Relaxed surfaces of LaPdPb (P-62m)

Miller indices refer to the conventional cell with roughly a = 7.9 Å, c = 4.2 Å. A slab's termination, or an adsorbate's site, needn't be the most stable one. Unless it was free, the lattice is the bulk crystal's, which may come from another functional.

A (11-21) slab (9 La, 9 Pb and 9 Pd atoms), relaxed in RPBE with the first 9 atoms held:
27
Lattice="9.0629 0 0 -1.4994 8.938 0 0 0 22.9405" pbc="T T F"
Pd 6.553 0.604 10.74
Pd -0.489 6.562 10.74
La 6.933 3.797 11.002
La 2.598 7.466 11.002
Pb 3.925 1.922 11.481
Pb 1.246 4.189 11.481
La 0.576 0.681 11.678
Pd 4.043 4.777 12.2
Pb 5.947 7.027 12.179
Pd 6.696 4.192 8.193
Pd 3.027 7.297 8.193
La 4.87 1.447 8.291
Pb 8.279 1.712 8.254
La 0.621 5.043 8.291
Pb 0.319 8.448 8.254
La 6.156 7.274 8.86
Pb 3.911 4.621 9.075
Pd 1.862 2.201 9.373
Pd 8.563 2.931 13.614
Pd 1.474 8.93 13.614
La 6.136 0.852 13.942
La -0.175 6.193 13.942
La 2.539 3 14.42
Pb 5.871 4.284 14.606
Pb 3.254 6.499 14.606
Pd 6.157 7.276 14.91
Pb 0.404 0.478 15.219

A (11-21) slab (9 La, 9 Pb and 9 Pd atoms), relaxed in RPBE with the first 16 atoms held:
27
Lattice="9.0629 0 0 -1.4994 8.938 0 0 0 22.9405" pbc="T T F"
Pd 6.696 4.192 6.943
Pd 3.027 7.297 6.943
La 4.87 1.447 7.041
Pb 8.279 1.712 7.004
La 0.621 5.043 7.041
Pb 0.319 8.448 7.004
La 6.156 7.274 7.61
Pb 3.911 4.621 7.825
Pd 1.862 2.201 8.123
Pd 6.553 0.604 9.49
Pd -0.489 6.562 9.49
La 6.933 3.797 9.752
La 2.598 7.466 9.752
Pb 3.925 1.922 10.231
Pb 1.246 4.189 10.231
La 0.576 0.681 10.428
Pd 4.043 4.778 10.853
Pb 5.88 6.949 10.878
Pd 8.555 2.92 12.358
Pd 1.465 8.92 12.358
La 6.144 0.827 12.67
La -0.201 6.196 12.67
La 2.528 2.987 13.158
Pb 5.844 4.269 13.315
Pb 3.243 6.47 13.315
Pd 6.156 7.275 13.606
Pb 0.403 0.476 13.972

A (11-21) slab (9 La, 9 Pb and 9 Pd atoms), relaxed in RPBE with the first 14 atoms held:
27
Lattice="9.0629 0 0 -1.4994 8.938 0 0 0 22.9405" pbc="T T F"
Pb 0.404 0.478 6.472
Pd 6.157 7.276 6.78
Pb 5.871 4.284 7.085
Pb 3.254 6.499 7.085
La 2.539 3 7.271
La 6.136 0.852 7.748
La -0.175 6.193 7.748
Pd 8.563 2.931 8.076
Pd 1.474 8.93 8.076
Pd 4.043 4.777 9.49
Pb 5.947 7.027 9.512
La 0.576 0.681 10.013
Pb 3.925 1.922 10.21
Pb 1.246 4.189 10.21
La 6.937 3.797 10.592
La 2.597 7.469 10.592
Pd 6.593 0.633 10.958
Pd -0.467 6.607 10.958
Pd 1.881 2.223 12.32
Pb 3.927 4.64 12.587
La 6.167 7.288 12.823
La 4.89 1.463 13.38
Pb 8.293 1.743 13.417
Pd 6.722 4.224 13.421
La 0.634 5.065 13.38
Pd 3.054 7.328 13.421
Pb 0.347 8.467 13.417

A (11-21) slab with H added as an adsorbate (1 H, 9 La, 9 Pb and 9 Pd atoms), relaxed in RPBE with the first 14 atoms held:
28
Lattice="9.0629 0 0 -1.4994 8.938 0 0 0 22.9405" pbc="T T F"
Pb 0.404 0.478 6.472
Pd 6.157 7.276 6.78
Pb 5.871 4.284 7.085
Pb 3.254 6.499 7.085
La 2.539 3 7.271
La 6.136 0.852 7.748
La -0.175 6.193 7.748
Pd 8.563 2.931 8.076
Pd 1.474 8.93 8.076
Pd 4.043 4.777 9.49
Pb 5.947 7.027 9.512
La 0.576 0.681 10.013
Pb 3.925 1.922 10.21
Pb 1.246 4.189 10.21
La 6.93 3.781 10.63
La 2.62 7.464 10.595
Pd 6.585 0.622 10.908
Pd -0.444 6.609 10.925
Pd 1.897 2.288 12.329
Pb 3.942 4.602 12.585
La 6.218 7.219 12.869
Pb 8.278 1.715 13.341
La 4.932 1.458 13.379
La 0.603 5.106 13.419
Pd 3.054 7.281 13.42
Pb 0.367 8.527 13.37
Pd 6.708 4.192 13.525
H 7.44 5.622 14.367

A (11-21) slab with H added as an adsorbate (1 H, 9 La, 9 Pb and 9 Pd atoms), relaxed in RPBE with the first 16 atoms held:
28
Lattice="9.0629 0 0 -1.4994 8.938 0 0 0 22.9405" pbc="T T F"
Pd 6.696 4.192 6.943
Pd 3.027 7.297 6.943
La 4.87 1.447 7.041
Pb 8.279 1.712 7.004
La 0.621 5.043 7.041
Pb 0.319 8.448 7.004
La 6.156 7.274 7.61
Pb 3.911 4.621 7.825
Pd 1.862 2.201 8.123
Pd 6.553 0.604 9.49
Pd -0.489 6.562 9.49
La 6.933 3.797 9.752
La 2.598 7.466 9.752
Pb 3.925 1.922 10.231
Pb 1.246 4.189 10.231
La 0.576 0.681 10.428
Pd 4.036 4.784 10.849
Pb 5.883 6.954 10.877
Pd 1.491 8.916 12.347
Pd 8.552 2.962 12.468
La 6.214 0.897 12.668
La -0.171 6.192 12.709
La 2.527 3.06 13.204
Pb 5.845 4.311 13.297
Pb 3.311 6.536 13.29
Pd 6.169 7.358 13.598
H 0.45 4.095 13.657
Pb 0.47 0.49 13.972

A (11-21) slab with H added as an adsorbate (1 H, 9 La, 9 Pb and 9 Pd atoms), relaxed in RPBE with the first 16 atoms held:
28
Lattice="9.0629 0 0 -1.4994 8.938 0 0 0 22.9405" pbc="T T F"
Pd 6.696 4.192 6.943
Pd 3.027 7.297 6.943
La 4.87 1.447 7.041
Pb 8.279 1.712 7.004
La 0.621 5.043 7.041
Pb 0.319 8.448 7.004
La 6.156 7.274 7.61
Pb 3.911 4.621 7.825
Pd 1.862 2.201 8.123
Pd 6.553 0.604 9.49
Pd -0.489 6.562 9.49
La 6.933 3.797 9.752
La 2.598 7.466 9.752
Pb 3.925 1.922 10.231
Pb 1.246 4.189 10.231
La 0.576 0.681 10.428
Pd 4.057 4.795 10.822
Pb 5.918 6.994 10.905
Pd 8.545 2.958 12.368
Pd 1.504 8.917 12.368
La 6.188 0.829 12.664
La -0.206 6.24 12.664
La 2.586 3.056 13.159
Pb 5.851 4.306 13.278
Pb 3.279 6.483 13.278
Pd 6.302 7.447 13.658
Pb 0.54 0.638 14.039
H 6.418 7.585 15.264

A (11-21) slab with CO added as an adsorbate (1 C, 9 La, 1 O, 9 Pb and 9 Pd atoms), relaxed in RPBE with the first 16 atoms held:
29
Lattice="9.0629 0 0 -1.4994 8.938 0 0 0 22.9405" pbc="T T F"
Pd 6.696 4.192 6.943
Pd 3.027 7.297 6.943
La 4.87 1.447 7.041
Pb 8.279 1.712 7.004
La 0.621 5.043 7.041
Pb 0.319 8.448 7.004
La 6.156 7.274 7.61
Pb 3.911 4.621 7.825
Pd 1.862 2.201 8.123
Pd 6.553 0.604 9.49
Pd -0.489 6.562 9.49
La 6.933 3.797 9.752
La 2.598 7.466 9.752
Pb 3.925 1.922 10.231
Pb 1.246 4.189 10.231
La 0.576 0.681 10.428
Pd 4.05 4.787 10.849
Pb 5.904 6.976 10.98
Pd 8.554 2.953 12.356
Pd 1.499 8.923 12.356
La 6.147 0.883 12.636
La -0.139 6.207 12.637
La 2.584 3.053 13.166
Pb 5.91 4.275 13.267
Pb 3.247 6.535 13.272
Pd 6.166 7.269 13.789
Pb 0.507 0.598 13.94
C 6.178 7.241 15.713
O 6.178 7.214 16.873

A (11-21) slab with CO added as an adsorbate (1 C, 9 La, 1 O, 9 Pb and 9 Pd atoms), relaxed in RPBE with the first 14 atoms held:
29
Lattice="9.0629 0 0 -1.4994 8.938 0 0 0 22.9405" pbc="T T F"
Pb 0.404 0.478 6.472
Pd 6.157 7.276 6.78
Pb 5.871 4.284 7.085
Pb 3.254 6.499 7.085
La 2.539 3 7.271
La 6.136 0.852 7.748
La -0.175 6.193 7.748
Pd 8.563 2.931 8.076
Pd 1.474 8.93 8.076
Pd 4.043 4.777 9.49
Pb 5.947 7.027 9.512
La 0.576 0.681 10.013
Pb 3.925 1.922 10.21
Pb 1.246 4.189 10.21
La 6.927 3.806 10.595
La 2.585 7.466 10.566
Pd -0.464 6.592 10.921
Pd 6.571 0.631 10.958
Pd 1.92 2.212 12.321
Pb 3.889 4.681 12.6
La 6.155 7.329 12.844
Pb 0.368 8.418 13.341
La 4.911 1.505 13.407
Pb 8.316 1.764 13.398
Pd 6.677 4.217 13.412
La 0.623 5.071 13.388
Pd 3.058 7.308 13.736
C 4.136 7.919 15.257
O 4.342 7.894 16.412

A (11-21) slab with CO added as an adsorbate (1 C, 9 La, 1 O, 9 Pb and 9 Pd atoms), relaxed in RPBE with the first 14 atoms held:
29
Lattice="9.0629 0 0 -1.4994 8.938 0 0 0 22.9405" pbc="T T F"
Pb 0.404 0.478 6.472
Pd 6.157 7.276 6.78
Pb 5.871 4.284 7.085
Pb 3.254 6.499 7.085
La 2.539 3 7.271
La 6.136 0.852 7.748
La -0.175 6.193 7.748
Pd 8.563 2.931 8.076
Pd 1.474 8.93 8.076
Pd 4.043 4.777 9.49
Pb 5.947 7.027 9.512
La 0.576 0.681 10.013
Pb 3.925 1.922 10.21
Pb 1.246 4.189 10.21
La 6.915 3.806 10.587
La 2.592 7.481 10.583
Pd 6.57 0.655 10.89
Pd -0.452 6.589 10.914
Pd 1.921 2.24 12.316
Pb 3.877 4.62 12.57
La 6.064 7.304 12.908
Pb 8.302 1.733 13.309
Pb 0.324 8.445 13.342
Pd 6.675 4.174 13.431
La 0.572 5.052 13.379
La 4.843 1.513 13.536
Pd 3.021 7.229 13.49
C 4.435 8.182 14.762
O 4.004 8.927 15.626
